Relaxed structures from a DFT study of these cases:
- HfCl4 adsorbed on a full inhibitor layer of thiophene (bound by thiophene → C4H4S*; 2.5 per nm²) on bare Ru(0001)
- the reaction HfCl4 → HfCl3* + Cl* at a full inhibitor layer of thiophene (bound by thiophene → C4H4S*; 2.5 per nm²) on bare Ru(0001)
- HfCl4 adsorbed on a full inhibitor layer of thiophene (bound by thiophene → C4H4S*; 2.5 per nm²), less one molecule per cell, on bare Ru(0001)
- the reaction HfCl4 → HfCl3* + Cl* at a full inhibitor layer of thiophene (bound by thiophene → C4H4S*; 2.5 per nm²), less one molecule per cell, on bare Ru(0001)

They can include metastable forms and reference structures, such as a clean host or a free molecule. Learned potentials proposed many of the starting structures, and made any amorphous part.

A slab (C16Cl4H16HfRu100S4), relaxed in r2SCAN+rVV10 with the first 50 atoms held:
141
Lattice="13.485 0 0 -6.7425 11.6784 0 0 0 25" pbc="T T F"
Ru 0 1.557 6
Ru 2.697 1.557 6
Ru 5.394 1.557 6
Ru 8.091 1.557 6
Ru 10.788 1.557 6
Ru -1.349 3.893 6
Ru 1.348 3.893 6
Ru 4.045 3.893 6
Ru 6.742 3.893 6
Ru 9.439 3.893 6
Ru -2.697 6.229 6
Ru 0 6.229 6
Ru 2.697 6.229 6
Ru 5.394 6.229 6
Ru 8.091 6.229 6
Ru -4.046 8.564 6
Ru -1.349 8.564 6
Ru 1.348 8.564 6
Ru 4.045 8.564 6
Ru 6.742 8.564 6
Ru -5.394 10.9 6
Ru -2.697 10.9 6
Ru 0 10.9 6
Ru 2.697 10.9 6
Ru 5.394 10.9 6
Ru 1.348 0.779 8.126
Ru 4.045 0.779 8.126
Ru 6.742 0.779 8.126
Ru 9.439 0.779 8.126
Ru 12.136 0.779 8.126
Ru 0 3.114 8.126
Ru 2.697 3.114 8.126
Ru 5.394 3.114 8.126
Ru 8.091 3.114 8.126
Ru 10.788 3.114 8.126
Ru -1.349 5.45 8.126
Ru 1.348 5.45 8.126
Ru 4.045 5.45 8.126
Ru 6.742 5.45 8.126
Ru 9.439 5.45 8.126
Ru -2.697 7.786 8.126
Ru 0 7.786 8.126
Ru 2.697 7.786 8.126
Ru 5.394 7.786 8.126
Ru 8.091 7.786 8.126
Ru -4.046 10.121 8.126
Ru -1.349 10.121 8.126
Ru 1.348 10.121 8.126
Ru 4.045 10.121 8.126
Ru 6.742 10.121 8.126
Ru 5.391 1.539 10.24
Ru 2.699 1.569 10.207
Ru 8.099 1.55 10.244
Ru -1.349 3.906 10.216
Ru 4.034 3.883 10.24
Ru 6.743 3.883 10.237
Ru -0.009 6.218 10.249
Ru 2.696 6.22 10.249
Ru 5.397 6.232 10.232
Ru 8.091 6.239 10.205
Ru 1.361 8.567 10.225
Ru -2.691 10.897 10.238
Ru -0.006 10.9 10.22
Ru 5.38 10.899 10.205
Ru 0 1.57 10.265
Ru 10.783 1.556 10.263
Ru 1.356 3.874 10.285
Ru 9.433 3.9 10.257
Ru -2.691 6.228 10.283
Ru -4.057 8.547 10.254
Ru -1.359 8.563 10.252
Ru 4.047 8.572 10.26
Ru 6.742 8.567 10.277
Ru -5.406 10.906 10.262
Ru 2.714 10.903 10.257
Ru 4.105 0.714 12.345
Ru 1.363 0.794 12.309
Ru 6.767 0.757 12.273
Ru 12.133 0.814 12.333
Ru 5.48 3.076 12.324
Ru 8.11 3.079 12.269
Ru 10.765 3.135 12.297
Ru 6.725 5.42 12.263
Ru 1.384 5.453 12.347
Ru 4.074 5.457 12.302
Ru 0.012 7.806 12.297
Ru 2.711 7.754 12.268
Ru 5.363 7.765 12.332
Ru -4.054 10.107 12.295
Ru -1.316 10.124 12.274
Ru 1.337 10.1 12.294
Ru 6.741 10.153 12.331
Ru 0.001 3.086 12.384
Ru 9.436 5.423 12.375
Ru -2.688 7.816 12.377
Ru 8.067 7.841 12.436
Ru 9.395 0.83 12.486
Ru 2.755 3.16 12.517
Ru -1.322 5.529 12.483
Ru 3.974 10.067 12.46
C -1.378 3.949 13.745
C 7.995 6.226 13.679
C 5.271 10.954 13.717
C 2.758 1.548 13.758
H 6.968 5.751 14.041
H 11.098 3.524 14.127
H 6.296 10.473 14.123
H 1.776 1.069 14.159
S 3.869 4.304 14.302
S -0.351 6.742 14.289
S -4.637 9.034 14.264
S 2.496 9.982 14.293
C 5.286 3.257 14.447
C 9.155 0.07 14.515
C 11.686 0.445 14.465
C 3.904 1.091 14.481
C 5.124 1.844 14.525
C 1.069 5.709 14.508
C -3.182 8.026 14.548
C 10.309 0.885 14.6
C -0.278 3.538 14.553
C 9.04 5.824 14.563
C 0.878 4.328 14.75
C -3.337 6.647 14.83
H 5.987 1.302 14.91
Cl 5.363 7.761 14.886
H 8.26 0.398 15.034
H 6.144 3.688 14.952
H 1.906 6.183 15.015
H 3.838 0.199 15.098
H 10.172 1.836 15.106
H 8.937 4.913 15.146
H -2.399 8.546 15.094
H 12.41 0.851 15.164
H -0.351 2.645 15.166
H 1.682 3.828 15.274
H -2.531 6.187 15.389
Hf 6.826 9.301 16.115
Cl -5.641 11.434 16.385
Cl 8.026 7.851 17.458
Cl 5.009 9.881 17.467

A slab (C16H16Ru100S4), relaxed in r2SCAN+rVV10 with the first 50 atoms held:
136
Lattice="13.485 0 0 -6.7425 11.6784 0 0 0 22.5" pbc="T T F"
Ru 0 1.557 6
Ru 2.697 1.557 6
Ru 5.394 1.557 6
Ru 8.091 1.557 6
Ru 10.788 1.557 6
Ru -1.349 3.893 6
Ru 1.348 3.893 6
Ru 4.045 3.893 6
Ru 6.742 3.893 6
Ru 9.439 3.893 6
Ru -2.697 6.229 6
Ru 0 6.229 6
Ru 2.697 6.229 6
Ru 5.394 6.229 6
Ru 8.091 6.229 6
Ru -4.046 8.564 6
Ru -1.349 8.564 6
Ru 1.348 8.564 6
Ru 4.045 8.564 6
Ru 6.742 8.564 6
Ru -5.394 10.9 6
Ru -2.697 10.9 6
Ru 0 10.9 6
Ru 2.697 10.9 6
Ru 5.394 10.9 6
Ru 1.348 0.779 8.126
Ru 4.045 0.779 8.126
Ru 6.742 0.779 8.126
Ru 9.439 0.779 8.126
Ru 12.136 0.779 8.126
Ru 0 3.114 8.126
Ru 2.697 3.114 8.126
Ru 5.394 3.114 8.126
Ru 8.091 3.114 8.126
Ru 10.788 3.114 8.126
Ru -1.349 5.45 8.126
Ru 1.348 5.45 8.126
Ru 4.045 5.45 8.126
Ru 6.742 5.45 8.126
Ru 9.439 5.45 8.126
Ru -2.697 7.786 8.126
Ru 0 7.786 8.126
Ru 2.697 7.786 8.126
Ru 5.394 7.786 8.126
Ru 8.091 7.786 8.126
Ru -4.046 10.121 8.126
Ru -1.349 10.121 8.126
Ru 1.348 10.121 8.126
Ru 4.045 10.121 8.126
Ru 6.742 10.121 8.126
Ru 5.394 1.541 10.24
Ru 2.699 1.571 10.208
Ru 8.101 1.551 10.247
Ru -1.349 3.906 10.216
Ru 4.033 3.879 10.239
Ru 6.743 3.888 10.245
Ru -0.008 6.218 10.248
Ru 5.396 6.233 10.225
Ru 8.089 6.244 10.211
Ru 1.36 8.571 10.222
Ru 4.048 8.569 10.245
Ru -2.69 10.9 10.231
Ru -0.002 10.9 10.223
Ru 5.376 10.901 10.208
Ru -0.002 1.57 10.271
Ru 10.788 1.555 10.267
Ru 1.357 3.872 10.288
Ru 9.432 3.903 10.259
Ru -2.695 6.226 10.283
Ru 2.695 6.216 10.252
Ru -4.06 8.549 10.253
Ru -1.361 8.564 10.251
Ru 6.742 8.559 10.256
Ru -5.398 10.909 10.258
Ru 2.712 10.9 10.257
Ru 4.106 0.712 12.345
Ru 1.359 0.789 12.315
Ru 6.767 0.758 12.276
Ru 12.141 0.795 12.346
Ru 5.48 3.079 12.327
Ru 8.111 3.082 12.272
Ru 10.76 3.137 12.3
Ru 6.72 5.435 12.284
Ru 1.385 5.45 12.344
Ru 4.077 5.482 12.32
Ru 0.011 7.81 12.294
Ru 2.734 7.757 12.267
Ru 5.348 7.762 12.277
Ru -4.052 10.102 12.294
Ru -1.314 10.125 12.271
Ru 1.343 10.1 12.3
Ru 6.73 10.145 12.29
Ru 0 3.085 12.388
Ru 9.422 5.437 12.38
Ru -2.693 7.814 12.369
Ru 9.404 0.827 12.476
Ru 2.751 3.155 12.523
Ru -1.321 5.535 12.48
Ru 8.042 7.874 12.47
Ru 3.996 10.044 12.485
C -1.387 3.958 13.739
C 7.97 6.264 13.705
C 2.76 1.54 13.762
C 5.317 10.903 13.763
H 11.082 3.544 14.12
H 6.945 5.791 14.073
H 1.774 1.052 14.159
H 6.235 10.365 14.19
S 3.872 4.3 14.302
S -0.336 6.744 14.287
S -4.621 9.098 14.305
S 2.502 10.003 14.302
C 5.289 3.255 14.45
C 9.188 0.095 14.514
C 11.728 0.413 14.477
C 3.911 1.084 14.479
C 5.13 1.842 14.52
C 1.075 5.701 14.5
C -3.172 8.074 14.522
C 10.36 0.885 14.597
C -0.292 3.542 14.553
C 9.04 5.867 14.558
C 0.873 4.32 14.742
C -3.322 6.69 14.782
H 5.996 1.299 14.899
H 8.3 0.443 15.034
H 6.151 3.685 14.951
H 1.921 6.166 15
H -2.354 8.569 15.04
H 3.861 0.181 15.082
H 10.239 1.845 15.089
H 8.958 4.958 15.149
H 12.452 0.826 15.175
H -0.377 2.65 15.165
H 1.677 3.813 15.26
H -2.501 6.22 15.308

A slab (C16Cl4H16HfRu100S4), relaxed in r2SCAN+rVV10 with the first 50 atoms held:
141
Lattice="13.485 0 0 -6.7425 11.6784 0 0 0 25" pbc="T T F"
Ru 0 1.557 6
Ru 2.697 1.557 6
Ru 5.394 1.557 6
Ru 8.091 1.557 6
Ru 10.788 1.557 6
Ru -1.349 3.893 6
Ru 1.348 3.893 6
Ru 4.045 3.893 6
Ru 6.742 3.893 6
Ru 9.439 3.893 6
Ru -2.697 6.229 6
Ru 0 6.229 6
Ru 2.697 6.229 6
Ru 5.394 6.229 6
Ru 8.091 6.229 6
Ru -4.046 8.564 6
Ru -1.349 8.564 6
Ru 1.348 8.564 6
Ru 4.045 8.564 6
Ru 6.742 8.564 6
Ru -5.394 10.9 6
Ru -2.697 10.9 6
Ru 0 10.9 6
Ru 2.697 10.9 6
Ru 5.394 10.9 6
Ru 1.348 0.779 8.126
Ru 4.045 0.779 8.126
Ru 6.742 0.779 8.126
Ru 9.439 0.779 8.126
Ru 12.136 0.779 8.126
Ru 0 3.114 8.126
Ru 2.697 3.114 8.126
Ru 5.394 3.114 8.126
Ru 8.091 3.114 8.126
Ru 10.788 3.114 8.126
Ru -1.349 5.45 8.126
Ru 1.348 5.45 8.126
Ru 4.045 5.45 8.126
Ru 6.742 5.45 8.126
Ru 9.439 5.45 8.126
Ru -2.697 7.786 8.126
Ru 0 7.786 8.126
Ru 2.697 7.786 8.126
Ru 5.394 7.786 8.126
Ru 8.091 7.786 8.126
Ru -4.046 10.121 8.126
Ru -1.349 10.121 8.126
Ru 1.348 10.121 8.126
Ru 4.045 10.121 8.126
Ru 6.742 10.121 8.126
Ru 5.385 1.53 10.241
Ru 8.083 1.55 10.232
Ru 2.698 1.562 10.209
Ru -1.348 3.909 10.218
Ru 4.029 3.883 10.228
Ru 6.743 3.878 10.223
Ru -0.01 6.224 10.246
Ru 5.391 6.234 10.204
Ru 8.089 6.235 10.209
Ru -4.06 8.545 10.246
Ru 4.04 8.582 10.246
Ru 2.709 10.895 10.228
Ru 5.395 10.898 10.212
Ru -0.008 1.569 10.276
Ru 10.797 1.559 10.266
Ru 1.352 3.871 10.282
Ru 9.433 3.907 10.263
Ru -2.701 6.218 10.273
Ru 2.689 6.231 10.252
Ru -1.344 8.565 10.261
Ru 1.361 8.576 10.26
Ru 6.75 8.554 10.254
Ru -5.384 10.9 10.252
Ru -2.694 10.901 10.26
Ru 0.008 10.895 10.251
Ru 6.685 5.405 12.246
Ru 1.349 0.771 12.302
Ru 6.771 0.772 12.277
Ru 9.419 0.84 12.321
Ru 5.459 3.072 12.286
Ru 8.091 3.074 12.258
Ru 10.75 3.122 12.299
Ru 1.373 5.448 12.328
Ru 4.07 5.416 12.277
Ru -2.708 7.769 12.326
Ru 0.016 7.793 12.335
Ru 2.756 7.773 12.334
Ru 5.343 7.758 12.271
Ru -4.058 10.061 12.319
Ru -1.337 10.116 12.344
Ru 6.783 10.125 12.272
Ru 4.084 0.726 12.387
Ru 12.164 0.81 12.388
Ru 0.005 3.096 12.388
Ru 9.401 5.42 12.422
Ru 1.347 10.128 12.395
Ru 4.047 10.103 12.436
Ru 2.729 3.151 12.486
Ru -1.328 5.543 12.467
Ru 8.031 7.825 12.459
C 2.666 1.569 13.737
C -1.417 3.96 13.708
C 7.834 6.215 13.699
C 5.452 10.836 13.719
H 6.754 5.804 14.014
H 1.646 1.103 14.11
H 11.018 3.589 14.077
H 6.312 10.142 14.094
S 2.678 10.464 14.24
S 3.879 4.21 14.276
S -4.555 8.903 14.318
C 5.275 3.121 14.405
S -0.323 6.719 14.358
Cl 4.203 7.556 14.397
C -3.191 7.738 14.435
C 9.556 0.543 14.459
C 3.741 1.092 14.534
C -0.357 3.514 14.55
C 1.076 5.621 14.465
C 12.076 0.303 14.565
C 5.016 1.722 14.565
C 8.822 5.686 14.572
C 10.874 1.012 14.728
C 0.832 4.248 14.721
C -3.445 6.35 14.704
Cl -1.513 10.175 14.798
H 6.136 3.522 14.932
H 8.749 0.973 15.04
H 5.824 1.133 15
H 1.938 6.048 14.965
H -2.387 8.126 15.043
H 3.588 0.215 15.15
H 8.639 4.769 15.126
Hf 0.689 9.245 15.064
H 12.937 0.604 15.154
H -0.473 2.627 15.162
H 1.631 3.725 15.231
H -2.651 5.828 15.226
H 10.932 1.951 15.268
Cl 1.631 7.832 16.718
Cl 0.762 11.036 16.707

A slab (C16Cl4H16HfRu100S4), relaxed in r2SCAN+rVV10 with the first 50 atoms held:
141
Lattice="13.485 0 0 -6.7425 11.6784 0 0 0 25" pbc="T T F"
Ru 0 1.557 6
Ru 2.697 1.557 6
Ru 5.394 1.557 6
Ru 8.091 1.557 6
Ru 10.788 1.557 6
Ru -1.349 3.893 6
Ru 1.348 3.893 6
Ru 4.045 3.893 6
Ru 6.742 3.893 6
Ru 9.439 3.893 6
Ru -2.697 6.229 6
Ru 0 6.229 6
Ru 2.697 6.229 6
Ru 5.394 6.229 6
Ru 8.091 6.229 6
Ru -4.046 8.564 6
Ru -1.349 8.564 6
Ru 1.348 8.564 6
Ru 4.045 8.564 6
Ru 6.742 8.564 6
Ru -5.394 10.9 6
Ru -2.697 10.9 6
Ru 0 10.9 6
Ru 2.697 10.9 6
Ru 5.394 10.9 6
Ru 1.348 0.779 8.126
Ru 4.045 0.779 8.126
Ru 6.742 0.779 8.126
Ru 9.439 0.779 8.126
Ru 12.136 0.779 8.126
Ru 0 3.114 8.126
Ru 2.697 3.114 8.126
Ru 5.394 3.114 8.126
Ru 8.091 3.114 8.126
Ru 10.788 3.114 8.126
Ru -1.349 5.45 8.126
Ru 1.348 5.45 8.126
Ru 4.045 5.45 8.126
Ru 6.742 5.45 8.126
Ru 9.439 5.45 8.126
Ru -2.697 7.786 8.126
Ru 0 7.786 8.126
Ru 2.697 7.786 8.126
Ru 5.394 7.786 8.126
Ru 8.091 7.786 8.126
Ru -4.046 10.121 8.126
Ru -1.349 10.121 8.126
Ru 1.348 10.121 8.126
Ru 4.045 10.121 8.126
Ru 6.742 10.121 8.126
Ru 5.385 1.534 10.248
Ru 8.08 1.546 10.238
Ru 2.701 1.563 10.213
Ru -1.348 3.906 10.213
Ru 4.03 3.885 10.234
Ru 6.746 3.882 10.196
Ru 9.431 3.89 10.25
Ru -0.007 6.221 10.248
Ru 5.406 6.22 10.211
Ru 8.085 6.231 10.236
Ru -4.055 8.557 10.222
Ru 4.033 8.583 10.247
Ru 2.708 10.895 10.227
Ru 5.394 10.897 10.212
Ru -0.007 1.567 10.275
Ru 10.798 1.555 10.264
Ru 1.354 3.872 10.282
Ru -2.696 6.228 10.254
Ru 2.687 6.233 10.251
Ru -1.345 8.566 10.255
Ru 1.354 8.578 10.257
Ru 6.74 8.556 10.251
Ru -5.382 10.897 10.258
Ru -2.694 10.903 10.261
Ru 0.005 10.898 10.257
Ru 1.35 0.768 12.304
Ru 6.763 0.775 12.286
Ru 9.418 0.843 12.321
Ru 5.468 3.095 12.282
Ru 8.092 3.094 12.256
Ru 10.75 3.124 12.293
Ru 1.38 5.446 12.335
Ru 4.067 5.425 12.29
Ru 6.739 5.478 12.277
Ru 5.338 7.749 12.266
Ru -2.738 7.752 12.31
Ru 0.007 7.789 12.337
Ru 2.737 7.776 12.319
Ru -4.062 10.053 12.319
Ru 6.781 10.122 12.274
Ru 4.088 0.722 12.394
Ru 12.163 0.806 12.383
Ru 0.008 3.092 12.381
Ru 9.406 5.428 12.355
Ru -1.346 10.109 12.355
Ru 1.338 10.129 12.403
Ru 4.036 10.106 12.437
Ru 2.729 3.143 12.489
Ru -1.334 5.545 12.46
Ru 7.965 7.785 12.467
C 2.667 1.564 13.744
C -1.414 3.953 13.693
C 5.447 10.833 13.715
C 7.316 6.426 13.965
H 1.644 1.104 14.114
H 11.02 3.57 14.063
H 6.307 10.136 14.092
S 3.918 4.182 14.26
S -0.379 6.699 14.35
S -4.58 8.849 14.293
S 2.669 10.47 14.251
C 5.303 3.076 14.399
C 8.466 5.657 14.42
Cl 4.104 7.55 14.383
C -3.315 7.571 14.372
C 9.557 0.55 14.459
C 3.738 1.071 14.541
C -0.353 3.509 14.536
C 1.046 5.633 14.471
C 9.761 6.184 14.542
C 12.076 0.301 14.562
C 5.021 1.68 14.571
C 10.877 1.011 14.731
C 0.829 4.255 14.713
H 6.589 6.755 14.709
Cl -1.644 10.036 14.823
H 6.158 3.476 14.937
H 8.29 4.701 14.918
H 8.752 0.99 15.036
H 5.814 1.083 15.022
H -2.986 5.562 15.039
H 1.894 6.077 14.979
H -2.51 7.849 15.043
Hf 0.617 9.282 15.031
H 3.578 0.185 15.14
H 12.94 0.599 15.148
H -0.465 2.621 15.148
H 1.636 3.74 15.22
H 10.938 1.948 15.275
Cl 0.661 11.127 16.613
Cl 1.549 7.895 16.709

A slab (C16H16Ru100S4), relaxed in r2SCAN+rVV10 with the first 50 atoms held:
136
Lattice="13.485 0 0 -6.7425 11.6784 0 0 0 22.5" pbc="T T F"
Ru 0 1.557 6
Ru 2.697 1.557 6
Ru 5.394 1.557 6
Ru 8.091 1.557 6
Ru 10.788 1.557 6
Ru -1.349 3.893 6
Ru 1.348 3.893 6
Ru 4.045 3.893 6
Ru 6.742 3.893 6
Ru 9.439 3.893 6
Ru -2.697 6.229 6
Ru 0 6.229 6
Ru 2.697 6.229 6
Ru 5.394 6.229 6
Ru 8.091 6.229 6
Ru -4.046 8.564 6
Ru -1.349 8.564 6
Ru 1.348 8.564 6
Ru 4.045 8.564 6
Ru 6.742 8.564 6
Ru -5.394 10.9 6
Ru -2.697 10.9 6
Ru 0 10.9 6
Ru 2.697 10.9 6
Ru 5.394 10.9 6
Ru 1.348 0.779 8.126
Ru 4.045 0.779 8.126
Ru 6.742 0.779 8.126
Ru 9.439 0.779 8.126
Ru 12.136 0.779 8.126
Ru 0 3.114 8.126
Ru 2.697 3.114 8.126
Ru 5.394 3.114 8.126
Ru 8.091 3.114 8.126
Ru 10.788 3.114 8.126
Ru -1.349 5.45 8.126
Ru 1.348 5.45 8.126
Ru 4.045 5.45 8.126
Ru 6.742 5.45 8.126
Ru 9.439 5.45 8.126
Ru -2.697 7.786 8.126
Ru 0 7.786 8.126
Ru 2.697 7.786 8.126
Ru 5.394 7.786 8.126
Ru 8.091 7.786 8.126
Ru -4.046 10.121 8.126
Ru -1.349 10.121 8.126
Ru 1.348 10.121 8.126
Ru 4.045 10.121 8.126
Ru 6.742 10.121 8.126
Ru 5.391 1.542 10.243
Ru 2.7 1.57 10.211
Ru -1.35 3.904 10.214
Ru 4.034 3.88 10.244
Ru 6.744 3.882 10.209
Ru 5.408 6.22 10.227
Ru 8.087 6.238 10.242
Ru -4.056 8.563 10.222
Ru -1.356 8.57 10.235
Ru 1.356 8.567 10.226
Ru -2.692 10.901 10.23
Ru 0 10.904 10.225
Ru 5.376 10.9 10.21
Ru 8.099 1.549 10.253
Ru -0.002 1.567 10.272
Ru 10.787 1.552 10.267
Ru 1.357 3.875 10.287
Ru 9.427 3.897 10.257
Ru -2.696 6.231 10.261
Ru -0.009 6.216 10.254
Ru 2.688 6.22 10.256
Ru 4.038 8.569 10.253
Ru 6.734 8.565 10.256
Ru -5.393 10.906 10.267
Ru 2.713 10.899 10.259
Ru 4.105 0.711 12.343
Ru 1.363 0.788 12.322
Ru 6.764 0.762 12.279
Ru 12.139 0.794 12.346
Ru 5.483 3.104 12.33
Ru 8.108 3.102 12.272
Ru 10.754 3.136 12.296
Ru 4.068 5.477 12.319
Ru 6.751 5.494 12.295
Ru -2.726 7.794 12.321
Ru -0.014 7.808 12.301
Ru 2.713 7.761 12.272
Ru 5.351 7.752 12.269
Ru -4.044 10.086 12.31
Ru -1.319 10.127 12.269
Ru 1.337 10.097 12.302
Ru 6.736 10.15 12.294
Ru 0.001 3.084 12.38
Ru 1.381 5.454 12.359
Ru 9.406 5.453 12.368
Ru 9.4 0.829 12.48
Ru 2.752 3.161 12.523
Ru -1.339 5.536 12.466
Ru 7.974 7.838 12.462
Ru 3.989 10.049 12.489
C -1.391 3.949 13.719
C 2.777 1.55 13.767
C 5.314 10.904 13.767
C 7.339 6.501 13.956
H 11.078 3.529 14.107
H 1.8 1.06 14.173
H 6.234 10.371 14.196
S 3.857 4.325 14.306
S -0.441 6.747 14.294
S -4.6 8.992 14.287
S 2.496 10.005 14.303
C 8.533 5.793 14.434
C -3.291 7.766 14.394
C 9.178 0.097 14.515
C 11.721 0.415 14.478
C 3.941 1.109 14.475
C 5.15 1.886 14.522
C 5.29 3.3 14.451
C -0.294 3.548 14.537
C 1.003 5.745 14.51
C 10.351 0.888 14.593
C -3.677 6.373 14.58
C 0.851 4.358 14.737
H 6.617 6.844 14.708
H 6.023 1.353 14.9
H 6.145 3.754 14.942
H 8.398 4.837 14.945
H 8.292 0.442 15.04
H 1.831 6.236 15.015
H -2.473 8.097 15.033
H 3.906 0.206 15.08
H 10.23 1.848 15.088
H -2.923 5.761 15.064
H 12.442 0.83 15.178
H -0.367 2.658 15.153
H 1.668 3.872 15.253

A slab (C12Cl4H12HfRu100S3), relaxed in r2SCAN+rVV10 with the first 50 atoms held:
132
Lattice="13.485 0 0 -6.7425 11.6784 0 0 0 25" pbc="T T F"
Ru 0 1.557 6
Ru 2.697 1.557 6
Ru 5.394 1.557 6
Ru 8.091 1.557 6
Ru 10.788 1.557 6
Ru -1.349 3.893 6
Ru 1.348 3.893 6
Ru 4.045 3.893 6
Ru 6.742 3.893 6
Ru 9.439 3.893 6
Ru -2.697 6.229 6
Ru 0 6.229 6
Ru 2.697 6.229 6
Ru 5.394 6.229 6
Ru 8.091 6.229 6
Ru -4.046 8.564 6
Ru -1.349 8.564 6
Ru 1.348 8.564 6
Ru 4.045 8.564 6
Ru 6.742 8.564 6
Ru -5.394 10.9 6
Ru -2.697 10.9 6
Ru 0 10.9 6
Ru 2.697 10.9 6
Ru 5.394 10.9 6
Ru 1.348 0.779 8.126
Ru 4.045 0.779 8.126
Ru 6.742 0.779 8.126
Ru 9.439 0.779 8.126
Ru 12.136 0.779 8.126
Ru 0 3.114 8.126
Ru 2.697 3.114 8.126
Ru 5.394 3.114 8.126
Ru 8.091 3.114 8.126
Ru 10.788 3.114 8.126
Ru -1.349 5.45 8.126
Ru 1.348 5.45 8.126
Ru 4.045 5.45 8.126
Ru 6.742 5.45 8.126
Ru 9.439 5.45 8.126
Ru -2.697 7.786 8.126
Ru 0 7.786 8.126
Ru 2.697 7.786 8.126
Ru 5.394 7.786 8.126
Ru 8.091 7.786 8.126
Ru -4.046 10.121 8.126
Ru -1.349 10.121 8.126
Ru 1.348 10.121 8.126
Ru 4.045 10.121 8.126
Ru 6.742 10.121 8.126
Ru 8.095 1.549 10.247
Ru 2.702 1.576 10.205
Ru 5.397 1.557 10.242
Ru 10.797 1.555 10.237
Ru -1.345 3.896 10.224
Ru 4.041 3.883 10.241
Ru 9.435 3.884 10.242
Ru -2.692 6.233 10.246
Ru -0.006 6.221 10.248
Ru 2.707 6.212 10.246
Ru 5.409 6.235 10.249
Ru 8.091 6.244 10.209
Ru 1.351 8.572 10.236
Ru -2.685 10.902 10.233
Ru -0.008 10.901 10.23
Ru 5.376 10.894 10.214
Ru 0.01 1.574 10.274
Ru 1.364 3.874 10.294
Ru 6.741 3.901 10.269
Ru -4.051 8.54 10.259
Ru -1.361 8.574 10.258
Ru 4.059 8.572 10.26
Ru 6.745 8.554 10.272
Ru -5.401 10.903 10.256
Ru 2.712 10.891 10.251
Ru 4.112 0.733 12.334
Ru 1.366 0.778 12.305
Ru 6.761 0.767 12.277
Ru 12.143 0.811 12.322
Ru 8.107 3.091 12.271
Ru 10.777 3.132 12.266
Ru -1.354 5.424 12.277
Ru 9.476 5.415 12.317
Ru 1.339 5.487 12.313
Ru 4.084 5.465 12.315
Ru 6.761 5.467 12.326
Ru 0.016 7.785 12.283
Ru 2.705 7.754 12.281
Ru 5.364 7.755 12.297
Ru -4.055 10.106 12.282
Ru -1.317 10.127 12.277
Ru 1.342 10.123 12.303
Ru 6.731 10.141 12.303
Ru 9.413 0.836 12.422
Ru -0.035 3.116 12.392
Ru 5.497 3.093 12.407
Ru -2.636 7.794 12.42
Ru 8.081 7.866 12.506
Ru 4 10.066 12.502
Ru 2.707 3.147 12.553
C 2.775 1.496 13.798
C 8.209 6.263 13.766
C 5.32 10.946 13.776
H 1.888 0.819 14.132
H 7.284 5.752 14.215
Cl 1.276 7.025 14.225
H 6.237 10.418 14.212
S 3.693 4.358 14.327
S -4.604 9.142 14.327
S 2.496 10.136 14.317
C 9.431 5.943 14.445
C 9.209 0.224 14.485
C 11.748 0.481 14.458
C 10.397 0.995 14.541
C 3.985 1.09 14.467
C 5.167 3.378 14.507
C -2.947 6.883 14.528
C -3.044 8.298 14.482
C 5.131 1.959 14.558
Cl -1.073 3.852 14.552
Hf 1.345 3.363 14.948
H 8.33 0.604 14.998
H 6.023 1.493 14.972
H 10.302 1.98 14.989
H 5.963 3.886 15.041
H -2.034 6.493 14.972
H -2.268 8.876 14.978
H 3.992 0.191 15.076
H 12.478 0.922 15.129
H 9.469 5.091 15.121
Cl 1.046 1.539 16.438
Cl 1.329 4.932 16.724
